Relaxed surfaces of CaSc4O6 (Cmcm)

Miller indices refer to the conventional cell with roughly a = 3.1 Å, b = 10.4 Å, c = 16.0 Å. A slab's termination, or an adsorbate's site, needn't be the most stable one. Unless it was free, the lattice is the bulk crystal's, which may come from another functional.

A (110) slab (8 Ca, 48 O and 32 Sc atoms), relaxed in r2SCAN+rVV10:
88
Lattice="5.396 0 0 0 15.7742 0 0 0 26.9131" pbc="T T F"
O 5.371 8.116 7.648
Sc 0.842 9.965 7.792
O 1.533 11.837 7.818
Sc 0.758 13.608 7.848
Ca 1.277 3.858 8.102
O 2.617 1.3 8.549
Sc 3.594 8.5 8.469
Sc 3.496 15.228 8.455
O 2.66 6.64 8.552
O 4.546 10.293 9.008
O 4.486 13.435 8.953
O 5.388 5.341 9.249
Sc 0.843 7.153 9.204
Sc 0.849 0.734 9.329
O 5.368 2.526 9.289
Ca 2.951 11.841 9.607
O 1.731 9.177 9.683
O 1.724 14.432 9.659
O 2.65 3.941 9.844
Sc 3.555 2.162 10.125
Sc 3.566 5.711 10.09
O 4.479 0.033 10.513
O 4.485 7.843 10.493
Sc 0.086 10.054 10.764
Sc 0.065 13.647 10.776
O 0.966 11.845 10.936
Ca 0.648 3.949 11.049
O 1.823 1.281 11.326
O 1.829 6.598 11.309
Sc 2.7 8.582 11.528
Sc 2.691 15.058 11.537
O 3.692 10.343 11.874
O 3.692 13.279 11.871
O 4.397 2.499 12.101
O 4.399 5.377 12.077
Sc 5.362 0.691 12.397
Sc 5.37 7.169 12.397
O 0.902 9.188 12.631
O 0.895 14.437 12.651
Ca 2.129 11.823 12.885
O 1.786 3.93 12.982
Sc 2.631 2.093 13.173
Sc 2.633 5.76 13.168
O 3.605 7.873 13.442
O 3.615 15.76 13.471
Sc 4.589 9.98 13.74
Sc 4.587 13.647 13.745
O 0.037 11.817 13.931
Ca 5.091 3.936 14.028
O 0.922 1.301 14.282
O 0.929 6.549 14.262
Sc 1.857 8.578 14.516
Sc 1.85 15.056 14.516
O 2.822 10.386 14.812
O 2.821 13.264 14.836
O 3.528 2.456 15.039
O 3.528 5.392 15.042
Sc 4.52 0.695 15.385
Sc 4.529 7.171 15.376
O 0.001 9.168 15.588
O 5.391 14.485 15.604
Ca 1.175 11.836 15.864
O 0.857 3.958 15.977
Sc 1.738 2.167 16.149
Sc 1.759 5.76 16.137
O 2.74 7.92 16.4
O 2.735 15.73 16.421
Sc 3.665 10.049 16.788
Sc 3.654 13.598 16.823
O 4.57 11.828 17.069
O 0.093 1.29 17.23
Ca 4.269 3.954 17.306
O 0.1 6.545 17.254
Sc 0.975 8.621 17.584
O 1.851 10.413 17.624
O 1.831 13.228 17.664
Sc 0.981 15.041 17.709
O 2.674 2.405 17.905
O 2.733 5.548 17.96
Sc 3.626 0.613 18.444
O 4.602 9.187 18.364
O 4.56 14.528 18.361
Sc 3.724 7.341 18.458
Ca 0.546 11.745 18.811
Sc 0.982 2.078 19.121
O 0.291 3.95 19.095
Sc 1.066 5.72 19.065
O 1.849 0.229 19.265

A (115) slab (10 Ca, 60 O and 40 Sc atoms), relaxed in r2SCAN+rVV10 with the first 46 atoms held:
110
Lattice="5.396 0 0 -0.9306 21.6757 0 0 0 27.2383" pbc="T T F"
Sc 1.808 1.422 11.425
O 4.474 16.762 11.394
Sc 3.594 10.238 11.563
Sc 4.59 3.004 11.838
O 1.713 18.378 11.776
O 1.802 9.011 11.894
O 0.82 14.245 11.967
O 4.487 19.756 11.993
Ca 2.419 16.074 12.124
Sc 0.087 7.694 12.171
O 1.786 21.298 12.331
Ca 2.084 4.845 12.539
Sc 4.416 13.226 12.491
O 0.016 1.164 12.669
O 3.683 6.674 12.695
O 2.701 11.908 12.768
Sc -0.087 17.916 12.825
O 2.79 2.542 12.886
Sc 0.909 10.682 13.1
Sc 2.695 19.498 13.237
O 0.028 4.157 13.269
O 4.503 9.44 13.413
O 3.581 14.723 13.557
Sc -0.016 21.058 13.589
Sc 2.701 8.199 13.726
O 0.82 16.339 13.94
Sc 3.697 0.965 14.001
O 0.909 6.972 14.058
O -0.073 12.206 14.131
O 3.594 17.717 14.157
Sc 4.59 5.654 14.335
Ca 1.526 14.035 14.288
O 0.893 19.258 14.495
Ca 1.191 2.806 14.702
Sc 3.523 11.187 14.655
O 3.588 20.8 14.833
O 2.79 4.635 14.859
O 1.808 9.869 14.932
O 1.897 0.503 15.05
Sc 4.416 15.876 14.989
Sc 0.016 8.643 15.264
O 4.531 2.118 15.433
Sc 1.802 17.458 15.401
O 3.61 7.401 15.577
O 2.688 12.684 15.721
Sc 4.487 19.019 15.753
Sc 1.073 6.773 7.697
Ca 3.935 8.923 8.027
Sc 0.415 17.067 8.125
O 1.702 5.032 8.431
O -0.125 10.601 8.473
Sc 2.537 14.864 8.463
O 4.745 6.645 8.593
O 4.243 16.006 8.642
O 1.907 8.243 8.775
O 0.034 18.695 9.051
Sc 4.596 12.271 9.242
O 0.81 13.609 9.24
Sc 2.577 3.442 9.417
O 1.552 16.241 9.68
O 2.603 20.213 9.745
Sc 0.154 5.096 9.815
Ca 3.329 18.076 9.837
Sc 1.008 9.761 9.861
O 2.671 11.084 9.929
O 0.903 0.084 10.181
O 3.582 1.779 10.301
Ca 3.053 6.921 10.326
Sc -0.159 15.202 10.333
Sc 0.787 19.923 10.423
O 0.975 3.278 10.622
O 3.666 4.57 10.626
O 4.62 8.732 10.551
O 3.603 13.854 10.62
Sc 3.487 21.575 10.781
Sc 1.804 12.76 10.862
O 1.004 6.244 11.133
O -0.021 11.506 11.235
Sc 1.796 6.115 15.966
O -0.076 14.332 16.047
O 0.001 5.018 16.206
O 4.405 10.166 16.303
O 2.726 15.754 16.314
Sc 1.838 20.579 16.413
Sc 3.76 3.671 16.493
Ca 0.602 12.038 16.495
O -0.141 17.154 16.493
O 2.765 18.668 16.801
O 0.923 7.784 16.9
Sc 2.629 9.078 16.931
Ca 0.248 0.761 16.963
O 0.02 20.273 16.984
O 2.046 2.625 17.135
Sc 3.441 13.913 17.136
Sc 0.872 15.476 17.534
O 2.793 5.26 17.582
Sc 4.408 6.587 17.594
O 3.52 0.136 17.762
O 1.745 10.562 18.025
Sc 3.591 17.012 17.993
O 4.746 2.841 18.18
O 4.324 12.397 18.299
O 1.635 13.591 18.293
Sc 1.051 3.991 18.358
O 3.731 8.252 18.363
O 4.496 15.234 18.615
Sc 3.168 1.787 18.681
Ca -0.281 9.903 18.757
Sc 2.464 11.945 19.229
Sc -0.085 13.546 19.589
